Relaxed structures from a DFT study of Cu substituting for Si at the Σ11 (113)[1-10] symmetric tilt grain boundary in fluorite CoSi2

They can include metastable forms and reference structures, such as a clean host or a free molecule. Learned potentials proposed many of the starting structures, and made any amorphous part.

A periodic cell (Co32CuSi63), relaxed in r2SCAN:
96
Lattice="10.6311 0 0 0 10.6311 0 0 0 10.6311" pbc="T T T"
Si 1.325 1.326 1.328
Si 3.972 1.332 1.329
Cu 6.639 1.331 1.33
Si 9.31 1.332 1.327
Si 1.324 3.992 1.329
Si 3.974 3.99 1.326
Si 6.64 4 1.328
Si 9.306 3.991 1.329
Si 1.325 6.64 1.325
Si 3.979 6.646 1.329
Si 6.64 6.64 1.326
Si 9.301 6.646 1.329
Si 1.325 9.301 1.329
Si 3.976 9.291 1.329
Si 6.64 9.291 1.329
Si 9.307 9.29 1.323
Co 5.293 2.676 2.676
Co 10.628 2.661 2.66
Co 2.653 5.314 2.657
Co 7.973 5.317 2.66
Co 5.308 7.969 2.66
Co 10.626 7.974 2.657
Co 2.652 10.627 2.66
Co 7.984 10.614 2.67
Si 1.324 1.331 3.989
Si 3.975 1.323 3.993
Si 6.639 1.332 3.998
Si 9.305 1.329 3.991
Si 1.327 3.985 3.986
Si 3.982 3.99 3.987
Si 6.643 3.992 3.993
Si 9.303 3.994 3.993
Si 1.324 6.647 3.984
Si 3.98 6.639 3.986
Si 6.64 6.647 3.99
Si 9.301 6.642 3.986
Si 1.324 9.297 3.985
Si 3.977 9.299 3.992
Si 6.637 9.29 3.992
Si 9.296 9.306 3.985
Co 2.654 2.657 5.313
Co 7.973 2.662 5.317
Co -0.001 5.317 5.317
Co 5.31 5.314 5.313
Co 2.651 7.97 5.317
Co 7.97 7.974 5.313
Co 5.307 10.626 5.317
Co 10.624 10.629 5.312
Si 1.325 1.323 6.642
Si 3.98 1.332 6.644
Si 6.641 1.326 6.642
Si 9.3 1.33 6.644
Si 1.324 3.985 6.644
Si 3.98 3.986 6.639
Si 6.639 3.992 6.644
Si 9.302 3.985 6.644
Si 1.325 6.642 6.642
Si 3.985 6.646 6.645
Si 6.64 6.64 6.642
Si 9.295 6.647 6.644
Si 1.325 9.309 6.645
Si 3.982 9.296 6.644
Si 6.64 9.302 6.644
Si 9.3 9.296 6.64
Co 5.307 2.663 7.969
Co 10.627 2.657 7.972
Co 2.651 5.317 7.969
Co 7.97 5.313 7.972
Co -0.001 7.97 7.969
Co 5.311 7.973 7.974
Co 2.657 10.629 7.974
Co 7.973 10.625 7.97
Si 1.325 1.331 9.298
Si 3.977 1.329 9.293
Si 6.641 1.332 9.288
Si 9.307 1.322 9.291
Si 1.323 3.986 9.297
Si 3.976 3.994 9.296
Si 6.639 3.99 9.292
Si 9.297 3.988 9.301
Si 1.326 6.646 9.305
Si 3.981 6.642 9.298
Si 6.64 6.646 9.299
Si 9.301 6.638 9.296
Si 1.327 9.296 9.297
Si 3.986 9.306 9.304
Si 6.643 9.29 9.293
Si 9.304 9.297 9.295
Co 2.651 2.662 10.626
Co 7.987 2.673 10.612
Co 5.307 5.315 10.626
Co 10.625 5.314 10.629
Co 2.657 7.974 10.629
Co 7.974 7.969 10.626
Co 0 10.626 10.626
Co 5.299 10.616 10.615

A periodic cell (Co60CuSi119), relaxed in r2SCAN with the first 26 atoms held:
180
Lattice="9.3966 6.233 0 -5.638 6.233 0 0 0 24.167" pbc="T T T"
Si -1.751 3.025 0.036
Si 1.753 2.995 0.038
Si 3.632 9.229 0.038
Si 0.128 9.258 0.036
Si -3.774 4.719 1.103
Si 3.744 4.719 1.103
Si 0.012 4.784 1.135
Si 1.891 11.017 1.135
Si -1.89 6.442 1.382
Si 5.627 6.442 1.382
Si 0.009 0.153 1.489
Si 1.889 6.386 1.489
Si 1.903 6.186 22.574
Si 3.783 12.419 22.574
Si -1.891 6.326 22.694
Si 5.626 6.326 22.694
Co -0.003 2.228 22.853
Co 1.876 8.461 22.853
Si -3.765 4.527 23.04
Si 3.752 4.527 23.04
Si -0.001 4.692 23.037
Si 1.878 10.925 23.037
Co -3.831 6.83 24.094
Co 3.687 6.83 24.094
Co 0.06 6.886 24.142
Co 7.578 6.886 24.142
Co -1.873 4.109 2.03
Co 5.645 4.111 2.033
Co 1.87 4.046 2.055
Co 3.749 10.278 2.055
Si 1.883 1.767 2.288
Si -0.001 8.033 2.286
Si 3.762 8 2.288
Si 7.516 8.033 2.286
Si -0.013 3.492 3.289
Si 3.769 3.493 3.277
Si 1.867 9.727 3.293
Si 5.648 9.721 3.273
Co -0.003 1.214 3.481
Co -1.874 7.445 3.452
Co 1.876 7.449 3.482
Co 5.643 7.441 3.45
Si 1.879 5.195 4.048
Si 3.758 11.426 4.048
Si -1.877 5.201 4.051
Si 5.641 5.2 4.057
Si -3.753 6.88 4.721
Si -0.005 6.896 4.748
Si 3.764 6.881 4.721
Si 7.512 6.892 4.744
Co -3.755 4.628 5.246
Co -0.003 4.639 5.258
Co 3.76 4.632 5.255
Co 1.879 10.872 5.265
Si -1.872 8.558 5.546
Si 5.644 8.555 5.545
Si -0.003 2.332 5.551
Si 1.875 8.564 5.554
Si -1.881 4.061 6.44
Si 1.877 4.058 6.426
Si 5.636 4.071 6.448
Si 3.763 10.285 6.425
Co 1.881 1.747 6.722
Co 3.76 7.977 6.721
Co 0 8.006 6.769
Co 7.517 7.997 6.76
Si -3.759 5.737 7.239
Si 0.004 5.747 7.247
Si 3.751 5.736 7.257
Si 7.527 5.74 7.263
Si 0.004 1.19 7.946
Si -1.884 7.431 7.956
Si 1.886 7.43 7.955
Si 5.635 7.429 7.958
Co -1.882 5.193 8.496
Co 1.868 5.178 8.499
Co 5.635 5.201 8.511
Co 3.778 11.401 8.493
Si -1.887 2.893 8.742
Si 1.888 2.862 8.665
Si -0.006 9.148 8.746
Si 3.774 9.084 8.674
Si -3.663 4.591 9.699
Si -0.083 4.629 9.68
Si 3.828 4.617 9.695
Si 1.816 10.874 9.679
Co 0.024 2.342 9.978
Co -1.903 8.529 10.009
Co 5.623 8.511 10.014
Co 1.909 8.588 9.989
Si -0.002 0.064 10.454
Si 1.845 6.303 10.473
Si -1.868 6.167 10.598
Co 1.851 3.988 10.745
Si 5.649 6.127 10.697
Co 3.792 10.222 10.747
Si 1.876 1.564 10.944
Si 3.76 7.795 10.964
Si 7.533 7.945 10.971
Si 0.011 7.966 10.957
Co 3.562 5.604 11.925
Co 7.709 5.645 11.884
Co -3.807 5.611 12.036
Co 0.054 5.638 11.999
Si 0.078 3.238 12.11
Si 3.61 3.245 12.113
Si 5.527 9.447 12.123
Si 2.057 9.484 12.129
Si 1.863 1.476 13.213
Si 7.454 7.656 13.225
Si 0.025 7.765 13.187
Si 3.826 7.608 13.258
Cu 5.653 5.964 13.394
Si -1.861 6.056 13.455
Si 3.748 12.323 13.55
Si 1.861 6.094 13.558
Co -0.01 2.179 14.129
Co -1.882 8.387 14.106
Co 1.913 8.417 14.133
Co 5.635 8.495 14.162
Si 3.828 4.507 14.336
Si 1.808 10.75 14.346
Si -3.761 4.506 14.354
Si -0.002 4.47 14.361
Si -1.875 2.772 15.36
Si 1.891 2.759 15.363
Si 0.002 8.991 15.365
Si 3.754 9.004 15.377
Co -1.876 5.059 15.529
Co 1.893 5.028 15.552
Co 3.742 11.28 15.557
Co 5.629 5.012 15.671
Si -0.001 1.064 16.135
Si -1.877 7.298 16.134
Si 1.881 7.286 16.132
Si 5.635 7.295 16.125
Si -3.757 5.59 16.818
Si 0.004 5.595 16.798
Si 7.517 5.61 16.832
Si 3.753 5.588 16.854
Co 1.88 1.61 17.339
Co 0.002 7.839 17.341
Co 7.523 7.865 17.341
Co 3.753 7.848 17.35
Si -1.883 3.937 17.624
Si 1.889 3.919 17.635
Si 3.758 10.159 17.635
Si 5.628 3.911 17.668
Si 0.005 2.193 18.517
Si -1.877 8.416 18.525
Si 1.878 8.424 18.52
Si 5.638 8.418 18.52
Co -3.757 4.485 18.844
Co 0.001 4.502 18.805
Co 1.886 10.731 18.828
Co 3.749 4.478 18.872
Si -3.764 6.741 19.334
Si 0.006 6.742 19.337
Si 3.751 6.737 19.338
Si 7.524 6.744 19.33
Si -1.873 5.051 20.035
Si 1.868 5.053 20.041
Si 5.644 5.053 20.043
Si 3.759 11.288 20.039
Co 0.001 1.071 20.59
Co -1.877 7.289 20.591
Co 1.878 7.302 20.594
Co 5.64 7.293 20.591
Si 3.762 3.343 20.834
Si -0.007 3.388 20.758
Si 1.873 9.617 20.767
Si 5.644 9.583 20.821
Si 1.951 1.622 21.767
Si -0.08 7.878 21.786
Si 3.831 7.857 21.767
Si 7.438 7.88 21.782
Co 1.849 3.907 22.085
Co -1.854 3.961 22.094
Co 5.662 3.96 22.099
Co 3.73 10.142 22.083

A periodic cell (Co60CuSi119), relaxed in r2SCAN with the first 26 atoms held:
180
Lattice="9.3966 6.233 0 -5.638 6.233 0 0 0 24.167" pbc="T T T"
Si -1.751 3.025 0.036
Si 1.753 2.995 0.038
Si 3.632 9.229 0.038
Si 0.128 9.258 0.036
Si -3.774 4.719 1.103
Si 3.744 4.719 1.103
Si 0.012 4.784 1.135
Si 1.891 11.017 1.135
Si -1.89 6.442 1.382
Si 5.627 6.442 1.382
Si 0.009 0.153 1.489
Si 1.889 6.386 1.489
Si 1.903 6.186 22.574
Si 3.783 12.419 22.574
Si -1.891 6.326 22.694
Si 5.626 6.326 22.694
Co -0.003 2.228 22.853
Co 1.876 8.461 22.853
Si -3.765 4.527 23.04
Si 3.752 4.527 23.04
Si -0.001 4.692 23.037
Si 1.878 10.925 23.037
Co -3.831 6.83 24.094
Co 3.687 6.83 24.094
Co 0.06 6.886 24.142
Co 7.578 6.886 24.142
Co -1.873 4.111 2.032
Co 5.644 4.114 2.035
Co 1.869 4.048 2.057
Co 3.748 10.28 2.057
Si 1.881 1.769 2.288
Si -0.001 8.037 2.287
Si 3.763 8.001 2.289
Si 7.515 8.033 2.284
Si -0.014 3.497 3.293
Si 3.768 3.498 3.283
Si 1.866 9.731 3.298
Si 5.648 9.726 3.278
Co -1.876 7.448 3.45
Co -0.006 1.217 3.482
Co 5.644 7.443 3.451
Co 1.877 7.451 3.481
Si -1.878 5.207 4.053
Si 1.879 5.198 4.051
Si 5.639 5.2 4.066
Si 3.755 11.429 4.052
Si -3.754 6.886 4.72
Si -0.007 6.902 4.747
Si 3.766 6.883 4.72
Si 7.51 6.896 4.751
Co -3.756 4.637 5.254
Co -0.004 4.647 5.264
Co 3.758 4.637 5.265
Co 1.877 10.875 5.274
Si -1.876 8.562 5.548
Si 5.647 8.561 5.544
Si -0.013 2.338 5.551
Si 1.875 8.567 5.556
Si -1.882 4.075 6.449
Si 1.873 4.075 6.441
Si 3.764 10.298 6.435
Si 5.633 4.066 6.472
Co 1.87 1.757 6.713
Co 3.766 7.982 6.715
Co -0.003 8.007 6.76
Co 7.515 8.006 6.77
Si -3.76 5.75 7.251
Si 3.741 5.743 7.267
Si 7.527 5.747 7.267
Si 0.002 5.759 7.257
Si 1.881 7.445 7.95
Si 0.004 1.204 7.953
Si -1.89 7.448 7.953
Si 5.633 7.435 7.961
Co -1.876 5.206 8.509
Co 1.849 5.201 8.528
Co 5.633 5.202 8.517
Co 3.774 11.423 8.518
Si -1.886 2.915 8.746
Si 1.849 2.885 8.664
Si 3.8 9.108 8.663
Si -0.008 9.108 8.804
Si -3.656 4.629 9.73
Si -0.086 4.635 9.716
Si 3.819 4.636 9.707
Si 1.81 10.868 9.687
Co -2.006 8.594 9.94
Co 2.002 8.618 9.932
Co 0.016 2.346 10.001
Co 5.625 8.536 10.018
Si -0.019 0.068 10.5
Si 1.777 6.351 10.524
Si -1.816 6.241 10.597
Si 5.649 6.164 10.614
Co 1.865 4.043 10.786
Co 3.78 10.262 10.784
Si 1.875 1.572 10.949
Si 3.762 7.785 10.939
Cu -0.007 7.926 10.959
Si 7.523 7.951 10.961
Co 7.588 5.654 12.012
Si 0.108 3.23 12.135
Si 3.723 3.22 12.071
Co -3.806 5.607 12.062
Co 0.063 5.575 12.124
Co 3.699 5.611 12.065
Si 1.935 9.472 12.076
Si 5.525 9.46 12.122
Si 1.884 1.467 13.214
Si 0.017 7.694 13.156
Si 3.738 7.708 13.208
Si 7.537 7.753 13.193
Si -1.871 6.016 13.48
Si 5.643 6.041 13.461
Si 1.883 6.068 13.578
Si 3.759 12.315 13.561
Co 0.019 2.173 14.149
Co -1.861 8.362 14.098
Co 1.869 8.421 14.119
Co 5.63 8.369 14.113
Si 3.766 4.437 14.346
Si 1.875 10.705 14.342
Si -3.753 4.444 14.374
Si 0.001 4.463 14.379
Si -0.007 8.972 15.346
Si -1.883 2.744 15.362
Si 1.904 2.742 15.369
Si 3.762 8.976 15.367
Co 5.637 5.028 15.526
Co -1.885 5.02 15.553
Co 1.898 5.013 15.574
Co 3.758 11.249 15.556
Si 0.004 1.036 16.138
Si -1.874 7.269 16.125
Si 1.878 7.274 16.118
Si 5.637 7.271 16.132
Si -3.755 5.574 16.827
Si 0.001 5.586 16.802
Si 3.773 5.575 16.825
Si 7.511 5.586 16.797
Co 1.889 1.597 17.341
Co 0.002 7.84 17.332
Co 3.757 7.832 17.337
Co 7.517 7.836 17.337
Si -1.884 3.912 17.638
Si 1.888 3.904 17.64
Si 5.635 3.914 17.622
Si 3.763 10.14 17.634
Si 0.004 2.181 18.511
Si -1.871 8.408 18.524
Si 1.879 8.415 18.512
Si 5.638 8.408 18.523
Co 0.003 4.492 18.809
Co 3.765 4.474 18.849
Co 1.879 10.726 18.805
Co -3.76 4.474 18.851
Si -3.764 6.731 19.336
Si 0.009 6.737 19.329
Si 3.752 6.732 19.333
Si 7.525 6.736 19.334
Si -1.872 5.048 20.037
Si 1.878 5.049 20.033
Si 5.647 5.047 20.037
Si 3.752 11.281 20.035
Co 0.001 1.066 20.59
Co -1.876 7.286 20.59
Co 1.88 7.299 20.591
Co 5.64 7.286 20.59
Si 3.766 3.343 20.825
Si -0.006 3.382 20.759
Si 1.872 9.616 20.758
Si 5.643 9.576 20.826
Si 1.952 1.623 21.764
Si -0.078 7.878 21.781
Si 3.83 7.856 21.764
Si 7.438 7.877 21.781
Co 1.85 3.908 22.08
Co -1.854 3.959 22.095
Co 5.663 3.96 22.096
Co 3.729 10.141 22.081

A periodic cell (Co60CuSi119), relaxed in r2SCAN with the first 26 atoms held:
180
Lattice="9.3966 6.233 0 -5.638 6.233 0 0 0 24.167" pbc="T T T"
Si -1.751 3.025 0.036
Si 1.753 2.995 0.038
Si 3.632 9.229 0.038
Si 0.128 9.258 0.036
Si -3.774 4.719 1.103
Si 3.744 4.719 1.103
Si 0.012 4.784 1.135
Si 1.891 11.017 1.135
Si -1.89 6.442 1.382
Si 5.627 6.442 1.382
Si 0.009 0.153 1.489
Si 1.889 6.386 1.489
Si 1.903 6.186 22.574
Si 3.783 12.419 22.574
Si -1.891 6.326 22.694
Si 5.626 6.326 22.694
Co -0.003 2.228 22.853
Co 1.876 8.461 22.853
Si -3.765 4.527 23.04
Si 3.752 4.527 23.04
Si -0.001 4.692 23.037
Si 1.878 10.925 23.037
Co -3.831 6.83 24.094
Co 3.687 6.83 24.094
Co 0.06 6.886 24.142
Co 7.578 6.886 24.142
Co -1.873 4.111 2.032
Co 5.645 4.111 2.032
Co 1.869 4.045 2.055
Co 3.749 10.28 2.058
Si 1.883 1.766 2.287
Si 0 8.033 2.286
Si 3.761 8 2.289
Si 7.516 8.034 2.286
Si -0.013 3.493 3.29
Si 3.769 3.49 3.273
Si 1.866 9.729 3.296
Si 5.649 9.727 3.277
Co -0.002 1.216 3.481
Co -1.874 7.443 3.451
Co 5.642 7.445 3.452
Co 1.875 7.45 3.483
Si 1.879 5.195 4.048
Si -1.878 5.202 4.055
Si 5.643 5.203 4.054
Si 3.758 11.429 4.052
Si -3.753 6.881 4.721
Si 3.762 6.884 4.727
Si 7.512 6.898 4.746
Si -0.004 6.895 4.752
Co 3.765 4.631 5.242
Co -3.754 4.633 5.256
Co -0.004 4.64 5.258
Co 1.877 10.878 5.269
Si -1.868 8.56 5.543
Si 5.642 8.561 5.545
Si -0.003 2.331 5.553
Si 1.872 8.568 5.561
Si -1.876 4.072 6.449
Si 1.883 4.055 6.418
Si 3.76 10.305 6.434
Si 5.631 4.074 6.452
Co 1.887 1.744 6.72
Co 3.756 7.993 6.724
Co 0 8.005 6.768
Co 7.513 8.006 6.764
Si 3.743 5.748 7.233
Si -3.75 5.736 7.257
Si 0.02 5.744 7.257
Si 7.515 5.752 7.264
Si 0.005 1.207 7.945
Si -1.875 7.425 7.952
Si 1.879 7.434 7.989
Si 5.628 7.45 7.952
Co 1.895 5.124 8.444
Co -1.856 5.187 8.523
Co 5.603 5.224 8.512
Co 3.768 11.434 8.51
Si 1.899 2.834 8.674
Si -1.885 2.903 8.746
Si 3.77 9.119 8.668
Si -0.032 9.164 8.744
Si -3.673 4.607 9.701
Si 1.8 10.919 9.68
Si 3.812 4.641 9.767
Si -0.024 4.692 9.759
Co 1.901 8.704 9.947
Co 0.013 2.334 9.988
Co -1.884 8.485 10.01
Co 5.594 8.523 10.015
Si -0.025 0.074 10.499
Cu 1.851 6.319 10.546
Si -1.871 6.15 10.635
Si 5.642 6.17 10.63
Co 1.89 3.91 10.74
Co 3.77 10.271 10.771
Si 1.883 1.558 10.948
Si 3.689 7.762 10.902
Si 0.065 7.903 10.909
Si 7.511 7.967 10.956
Co 7.599 5.669 12.016
Si 0.074 3.249 12.119
Si 3.709 3.206 12.106
Co -3.841 5.615 12.069
Co -0.015 5.597 12.122
Co 3.772 5.558 12.132
Si 5.475 9.448 12.119
Si 1.998 9.49 12.108
Si 1.868 1.481 13.222
Si 3.744 7.699 13.194
Si 0.011 7.753 13.169
Si 7.529 7.766 13.19
Si -1.885 6.041 13.488
Si 5.656 6.044 13.482
Si 1.872 6.063 13.524
Si 3.746 12.333 13.58
Co 0.007 2.192 14.148
Co -1.883 8.367 14.12
Co 1.885 8.426 14.125
Co 5.628 8.379 14.115
Si 3.763 4.449 14.366
Si -3.761 4.453 14.369
Si -0.009 4.484 14.372
Si 1.876 10.707 14.365
Si -1.891 2.758 15.362
Si 1.891 2.759 15.373
Si -0.006 8.983 15.352
Si 3.763 8.978 15.368
Co 5.641 5.033 15.545
Co -1.894 5.033 15.552
Co 1.884 5.033 15.566
Co 3.757 11.26 15.568
Si 0 1.049 16.136
Si -1.88 7.278 16.139
Si 1.88 7.284 16.12
Si 5.633 7.278 16.133
Si -3.76 5.584 16.834
Si -0.005 5.595 16.801
Si 3.765 5.582 16.823
Si 7.513 5.596 16.81
Co 1.881 1.609 17.346
Co 0 7.847 17.335
Co 3.758 7.838 17.345
Co 7.513 7.847 17.337
Si -1.888 3.921 17.637
Si 1.884 3.917 17.637
Si 5.634 3.919 17.631
Si 3.762 10.144 17.638
Si -0.001 2.188 18.515
Si -1.876 8.415 18.525
Si 1.879 8.419 18.513
Si 5.638 8.414 18.526
Co -0.001 4.497 18.808
Co 3.761 4.479 18.849
Co 1.88 10.729 18.812
Co -3.761 4.479 18.854
Si -3.766 6.737 19.337
Si 0.007 6.741 19.331
Si 3.75 6.736 19.337
Si 7.523 6.74 19.333
Si -1.874 5.051 20.039
Si 1.874 5.051 20.033
Si 5.645 5.051 20.038
Si 3.752 11.284 20.038
Co -0.001 1.069 20.591
Co -1.877 7.289 20.59
Co 1.878 7.3 20.591
Co 5.64 7.288 20.591
Si 3.764 3.346 20.825
Si -0.007 3.385 20.759
Si 1.872 9.616 20.761
Si 5.643 9.578 20.827
Si 1.951 1.624 21.764
Si -0.079 7.878 21.782
Si 3.829 7.856 21.764
Si 7.438 7.878 21.783
Co 1.85 3.909 22.081
Co -1.854 3.96 22.096
Co 5.663 3.96 22.096
Co 3.729 10.141 22.083

A periodic cell (Co60CuSi119), relaxed in r2SCAN with the first 26 atoms held:
180
Lattice="9.3966 6.233 0 -5.638 6.233 0 0 0 24.167" pbc="T T T"
Si -1.751 3.025 0.036
Si 1.753 2.995 0.038
Si 3.632 9.229 0.038
Si 0.128 9.258 0.036
Si -3.774 4.719 1.103
Si 3.744 4.719 1.103
Si 0.012 4.784 1.135
Si 1.891 11.017 1.135
Si -1.89 6.442 1.382
Si 5.627 6.442 1.382
Si 0.009 0.153 1.489
Si 1.889 6.386 1.489
Si 1.903 6.186 22.574
Si 3.783 12.419 22.574
Si -1.891 6.326 22.694
Si 5.626 6.326 22.694
Co -0.003 2.228 22.853
Co 1.876 8.461 22.853
Si -3.765 4.527 23.04
Si 3.752 4.527 23.04
Si -0.001 4.692 23.037
Si 1.878 10.925 23.037
Co -3.831 6.83 24.094
Co 3.687 6.83 24.094
Co 0.06 6.886 24.142
Co 7.578 6.886 24.142
Co -1.873 4.11 2.032
Co 5.644 4.11 2.032
Co 1.87 4.046 2.055
Co 3.749 10.278 2.053
Si 1.882 1.767 2.289
Si -0.001 8.033 2.287
Si 3.761 8 2.289
Si 7.515 8.034 2.286
Si -0.013 3.494 3.291
Si 3.768 3.492 3.277
Si 1.867 9.723 3.289
Si 5.647 9.721 3.273
Co -0.004 1.216 3.482
Co -1.874 7.444 3.452
Co 1.876 7.446 3.482
Co 5.641 7.442 3.451
Si 1.878 5.193 4.05
Si 3.755 11.427 4.044
Si -1.879 5.201 4.054
Si 5.639 5.199 4.056
Si -3.753 6.881 4.723
Si -0.006 6.893 4.746
Si 3.763 6.88 4.723
Si 7.509 6.892 4.745
Co -3.762 4.629 5.245
Co -0.002 4.639 5.263
Co 3.759 4.631 5.255
Co 1.879 10.869 5.258
Si -1.874 8.556 5.547
Si 5.64 8.555 5.547
Si -0.006 2.331 5.552
Si 1.874 8.562 5.555
Si -1.886 4.062 6.433
Si 1.879 4.061 6.434
Si 5.638 4.059 6.439
Si 3.758 10.286 6.429
Co 1.877 1.75 6.723
Co 3.755 7.977 6.727
Co 0 7.997 6.765
Co 7.514 7.999 6.764
Si -3.776 5.738 7.237
Si 7.53 5.742 7.247
Si 0.008 5.741 7.26
Si 3.751 5.734 7.257
Si 0.002 1.194 7.948
Si -1.885 7.429 7.951
Si 1.882 7.423 7.967
Si 5.629 7.429 7.958
Co -1.897 5.193 8.48
Co 1.88 5.175 8.518
Co 5.649 5.19 8.488
Co 3.756 11.408 8.504
Si -1.887 2.908 8.736
Si 1.882 2.866 8.672
Si -0.004 9.13 8.748
Si 3.758 9.085 8.679
Si -3.684 4.604 9.694
Si -0.083 4.633 9.669
Si 3.847 4.607 9.687
Si 1.806 10.852 9.683
Co 0.028 2.342 9.983
Co -1.909 8.527 9.996
Co 5.612 8.532 10.008
Co 1.902 8.567 10.009
Si -0.022 0.068 10.479
Si 1.855 6.28 10.547
Si -1.897 6.17 10.572
Si 5.668 6.17 10.582
Co 1.884 3.999 10.772
Co 3.757 10.243 10.759
Si 7.523 7.958 10.949
Si 1.877 1.57 10.953
Si 3.762 7.792 10.973
Si -0.007 7.948 10.976
Co -0.048 5.634 11.878
Co 3.817 5.571 11.923
Co 7.619 5.674 11.997
Si 3.707 3.228 12.109
Si 0.073 3.281 12.111
Co -3.857 5.607 12.055
Si 5.474 9.443 12.125
Si 2.009 9.49 12.125
Si 1.868 1.491 13.218
Si 0.076 7.665 13.231
Si 7.528 7.779 13.184
Si 3.665 7.612 13.262
Si -1.884 6.033 13.439
Si 5.647 6.037 13.425
Cu 1.863 6.043 13.541
Si 3.754 12.359 13.577
Co 0.008 2.23 14.141
Co 5.608 8.346 14.107
Co -1.875 8.357 14.106
Co 1.879 8.556 14.169
Si 3.706 4.494 14.334
Si 0.06 4.555 14.343
Si 1.87 10.781 14.345
Si -3.762 4.442 14.358
Si -1.899 2.76 15.353
Si 1.905 2.753 15.384
Si -0.036 9.009 15.351
Si 3.777 8.999 15.373
Co -1.88 5.034 15.52
Co 5.618 5.058 15.522
Co 3.764 11.281 15.562
Co 1.897 4.995 15.702
Si 0.004 1.068 16.13
Si -1.884 7.282 16.137
Si 1.876 7.295 16.103
Si 5.635 7.294 16.146
Si -3.746 5.58 16.822
Si -0.013 5.603 16.818
Si 7.507 5.606 16.8
Si 3.773 5.593 16.857
Co -0.009 7.859 17.333
Co 3.763 7.851 17.349
Co 7.515 7.855 17.334
Co 1.883 1.59 17.354
Si -1.882 3.93 17.628
Si 5.629 3.934 17.626
Si 3.764 10.158 17.634
Si 1.888 3.895 17.68
Si 0 2.188 18.516
Si -1.877 8.417 18.531
Si 1.875 8.423 18.507
Si 5.641 8.419 18.529
Co -3.757 4.482 18.848
Co -0.008 4.498 18.822
Co 1.879 10.736 18.803
Co 3.77 4.479 18.871
Si -3.767 6.734 19.347
Si 0.007 6.744 19.326
Si 3.75 6.739 19.337
Si 7.526 6.745 19.33
Si -1.877 5.053 20.043
Si 1.875 5.053 20.039
Si 5.651 5.054 20.044
Si 3.752 11.284 20.032
Co -0.001 1.068 20.593
Co -1.876 7.289 20.593
Co 1.877 7.305 20.591
Co 5.641 7.291 20.59
Si 3.767 3.343 20.834
Si -0.009 3.384 20.765
Si 1.871 9.621 20.755
Si 5.644 9.581 20.825
Si 1.952 1.623 21.769
Si -0.079 7.879 21.784
Si 3.83 7.857 21.765
Si 7.437 7.879 21.785
Co 1.85 3.908 22.082
Co -1.855 3.96 22.098
Co 5.665 3.96 22.099
Co 3.729 10.142 22.079
